Relaxed structures from a DFT study of these cases:
- Mo (Im-3m)
- pseudomorphic Mo on Os(0001)

They can include metastable forms and reference structures, such as a clean host or a free molecule. Learned potentials proposed many of the starting structures, and made any amorphous part.

Whole layers (MoOs8), relaxed in r2SCAN+rVV10 with the first 2 atoms held:
9
Lattice="2.7307 0 0 1.3654 2.3649 0 0 0 37.1" pbc="T T F"
Os 0 0 2
Os 2.731 1.577 4.155
Os 0 0 6.295
Os 2.731 1.577 8.464
Os 0 0 10.624
Os 2.731 1.577 12.768
Os 0 0 14.907
Os 2.731 1.577 17.105
Mo 0 0 19.259

Whole layers (MoOs8), relaxed in r2SCAN+rVV10 with the first 2 atoms held:
9
Lattice="2.7307 0 0 1.3654 2.3649 0 0 0 37.1" pbc="T T F"
Os 0 0 2
Os 2.731 1.577 4.155
Os 0 0 6.296
Os 2.731 1.577 8.459
Os 2.731 0.001 10.625
Os 2.731 1.577 12.777
Os 2.731 0.001 14.897
Os 2.731 1.578 17.114
Mo 1.365 0.79 19.305

Whole layers (MoOs8), relaxed in PBEsol with the first 2 atoms held:
9
Lattice="2.7284 0 0 1.3642 2.3629 0 0 0 37.0688" pbc="T T F"
Os 0 0 1.998
Os 2.728 1.575 4.151
Os 0 0 6.292
Os 2.728 1.575 8.46
Os 0 0 10.62
Os 2.728 1.575 12.764
Os 0 0 14.903
Os 2.729 1.575 17.101
Mo 0 0 19.245

Whole layers (MoOs8), relaxed in rev-vdW-DF2 with the first 2 atoms held:
9
Lattice="2.7462 0 0 1.3731 2.3783 0 0 0 37.3107" pbc="T T F"
Os 0 0 2.011
Os 2.746 1.585 4.178
Os 0 0 6.331
Os 2.746 1.585 8.513
Os 0 0 10.686
Os 2.746 1.585 12.843
Os 0 0 14.995
Os 2.746 1.585 17.207
Mo 0 0 19.364

Whole layers (MoOs8), relaxed in RPBE with the first 2 atoms held:
9
Lattice="2.7636 0 0 1.3818 2.3934 0 0 0 37.5471" pbc="T T F"
Os 0 0 2.024
Os 2.764 1.596 4.205
Os 0 0 6.37
Os 2.764 1.595 8.566
Os 1.382 2.393 10.752
Os 2.765 1.595 12.921
Os 1.383 2.393 15.086
Os 2.765 1.595 17.313
Mo 1.384 2.392 19.481

Whole layers (Mo2Os8), relaxed in r2SCAN+rVV10 with the first 2 atoms held:
10
Lattice="2.7307 0 0 1.3654 2.3649 0 0 0 37.1" pbc="T T F"
Os 0 0 2
Os 2.731 1.577 4.155
Os 0 0.001 6.297
Os 2.732 1.577 8.466
Os 0.002 0.002 10.619
Os 2.733 1.579 12.769
Os 2.731 0.005 14.915
Os 2.739 1.578 17.078
Mo 0.007 0.005 19.309
Mo 2.365 1.792 21.669

Whole layers (Mo2Os8), relaxed in r2SCAN+rVV10 with the first 2 atoms held:
10
Lattice="2.7307 0 0 1.3654 2.3649 0 0 0 37.1" pbc="T T F"
Os 0 0 2
Os 2.731 1.577 4.155
Os 0 0 6.297
Os 2.731 1.577 8.466
Os 0 0 10.621
Os 2.731 1.577 12.768
Os 0 0 14.915
Os 2.731 1.577 17.088
Mo 4.096 2.365 19.295
Mo 2.731 1.577 21.7

Whole layers (Mo2Os8), relaxed in PBEsol with the first 2 atoms held:
10
Lattice="2.7284 0 0 1.3642 2.3629 0 0 0 37.0688" pbc="T T F"
Os 0 0 1.998
Os 2.728 1.575 4.151
Os 1.364 2.362 6.293
Os 2.728 1.574 8.462
Os 1.363 2.361 10.615
Os 2.727 1.574 12.764
Os 4.088 2.362 14.913
Os 2.731 1.571 17.076
Mo 1.366 2.358 19.294
Mo 2.388 1.764 21.636

Whole layers (Mo2Os8), relaxed in rev-vdW-DF2 with the first 2 atoms held:
10
Lattice="2.7462 0 0 1.3731 2.3783 0 0 0 37.3107" pbc="T T F"
Os 0 0 2.011
Os 2.746 1.585 4.178
Os 0 0 6.333
Os 2.746 1.585 8.516
Os 1.373 2.378 10.682
Os 2.745 1.585 12.845
Os 2.742 0.001 15.006
Os 2.749 1.583 17.184
Mo 1.377 2.375 19.416
Mo 2.389 1.787 21.769

Whole layers (Mo2Os8), relaxed in RPBE with the first 2 atoms held:
10
Lattice="2.7636 0 0 1.3818 2.3934 0 0 0 37.5471" pbc="T T F"
Os 0 0 2.024
Os 2.764 1.596 4.205
Os 0 0 6.371
Os 2.764 1.596 8.567
Os 0 0.001 10.746
Os 2.764 1.596 12.922
Os 2.761 0.003 15.095
Os 2.767 1.595 17.286
Mo 1.386 2.393 19.535
Mo 2.403 1.801 21.908

Whole layers (Mo3Os8), relaxed in r2SCAN+rVV10 with the first 2 atoms held:
11
Lattice="2.7307 0 0 1.3654 2.3649 0 0 0 37.1" pbc="T T F"
Os 0 0 2
Os 2.731 1.577 4.155
Os 1.365 2.364 6.296
Os 2.73 1.575 8.465
Os 1.365 2.362 10.619
Os 2.729 1.575 12.769
Os 4.094 2.364 14.914
Os 2.729 1.573 17.079
Mo 1.374 2.342 19.303
Mo 2.667 2.104 21.727
Mo 2.358 1.074 24.053

Whole layers (Mo3Os8), relaxed in r2SCAN+rVV10 with the first 2 atoms held:
11
Lattice="2.7307 0 0 1.3654 2.3649 0 0 0 37.1" pbc="T T F"
Os 0 0 2
Os 2.731 1.577 4.155
Os 2.729 0.001 6.296
Os 2.728 1.58 8.465
Os 2.726 0.005 10.618
Os 2.723 1.581 12.769
Os 2.72 0.004 14.914
Os 2.721 1.582 17.078
Mo 2.729 0.024 19.302
Mo 2.268 1.262 21.726
Mo 3.313 1.507 24.052

Whole layers (Mo3Os8), relaxed in PBEsol with the first 2 atoms held:
11
Lattice="2.7284 0 0 1.3642 2.3629 0 0 0 37.0688" pbc="T T F"
Os 0 0 1.998
Os 2.728 1.575 4.151
Os 2.728 0 6.293
Os 2.728 1.575 8.462
Os 1.364 2.362 10.615
Os 2.728 1.576 12.765
Os 2.727 0.003 14.912
Os 2.727 1.577 17.076
Mo 1.371 2.352 19.289
Mo 2.682 2.065 21.692
Mo 2.453 1.006 23.997

Whole layers (Mo3Os8), relaxed in rev-vdW-DF2 with the first 2 atoms held:
11
Lattice="2.7462 0 0 1.3731 2.3783 0 0 0 37.3107" pbc="T T F"
Os 0 0 2.011
Os 2.746 1.585 4.178
Os 0 0 6.332
Os 2.747 1.584 8.515
Os 1.375 2.376 10.681
Os 2.748 1.585 12.844
Os 0.001 0.001 15.004
Os 2.748 1.585 17.183
Mo 1.384 2.365 19.407
Mo 2.703 2.086 21.824
Mo 2.488 1.03 24.143

Whole layers (Mo3Os8), relaxed in RPBE with the first 2 atoms held:
11
Lattice="2.7636 0 0 1.3818 2.3934 0 0 0 37.5471" pbc="T T F"
Os 0 0 2.024
Os 2.764 1.596 4.205
Os 2.763 0.001 6.371
Os 2.763 1.596 8.567
Os 2.763 0 10.746
Os 2.762 1.598 12.922
Os 2.762 0.005 15.094
Os 2.761 1.599 17.286
Mo 1.389 2.383 19.529
Mo 2.717 2.104 21.973
Mo 2.477 1.041 24.31

Whole layers (MoOs8), relaxed in r2SCAN+rVV10 with the first 2 atoms held:
9
Lattice="2.7307 0 0 1.3654 2.3649 0 0 0 37.1" pbc="T T F"
Os 0 0 2
Os 2.731 1.577 4.155
Os 2.73 0.001 6.295
Os 2.729 1.578 8.462
Os 2.728 0.002 10.627
Os 2.727 1.579 12.771
Os 2.726 0.003 14.901
Mo 2.725 1.58 17.227
Os 2.725 0.003 19.314

Whole layers (MoOs8), relaxed in r2SCAN+rVV10 with the first 2 atoms held:
9
Lattice="2.7307 0 0 1.3654 2.3649 0 0 0 37.1" pbc="T T F"
Os 0 0 2
Os 2.731 1.577 4.155
Os 1.365 2.364 6.293
Os 2.731 1.575 8.456
Os 1.365 2.362 10.627
Os 2.731 1.573 12.769
Os 1.365 2.36 14.895
Mo 2.731 1.57 17.23
Os 1.365 0.781 19.343

Whole layers (MoOs8), relaxed in PBEsol with the first 2 atoms held:
9
Lattice="2.7284 0 0 1.3642 2.3629 0 0 0 37.0688" pbc="T T F"
Os 0 0 1.998
Os 2.728 1.575 4.151
Os 0 0 6.292
Os 2.728 1.575 8.458
Os 2.728 0 10.622
Os 2.728 1.575 12.766
Os 2.728 0 14.897
Mo 2.728 1.576 17.21
Os 2.728 0 19.293

Whole layers (MoOs8), relaxed in rev-vdW-DF2 with the first 2 atoms held:
9
Lattice="2.7462 0 0 1.3731 2.3783 0 0 0 37.3107" pbc="T T F"
Os 0 0 2.011
Os 2.746 1.585 4.178
Os 0 0 6.331
Os 2.747 1.585 8.511
Os 1.374 2.378 10.688
Os 2.748 1.585 12.844
Os 1.375 2.377 14.989
Mo 2.749 1.584 17.313
Os 1.376 2.377 19.409

Whole layers (MoOs8), relaxed in RPBE with the first 2 atoms held:
9
Lattice="2.7636 0 0 1.3818 2.3934 0 0 0 37.5471" pbc="T T F"
Os 0 0 2.024
Os 2.764 1.596 4.205
Os 0 0 6.371
Os 2.764 1.595 8.563
Os 1.382 2.393 10.755
Os 2.764 1.595 12.925
Os 1.383 2.393 15.081
Mo 2.765 1.595 17.43
Os 1.383 2.393 19.535
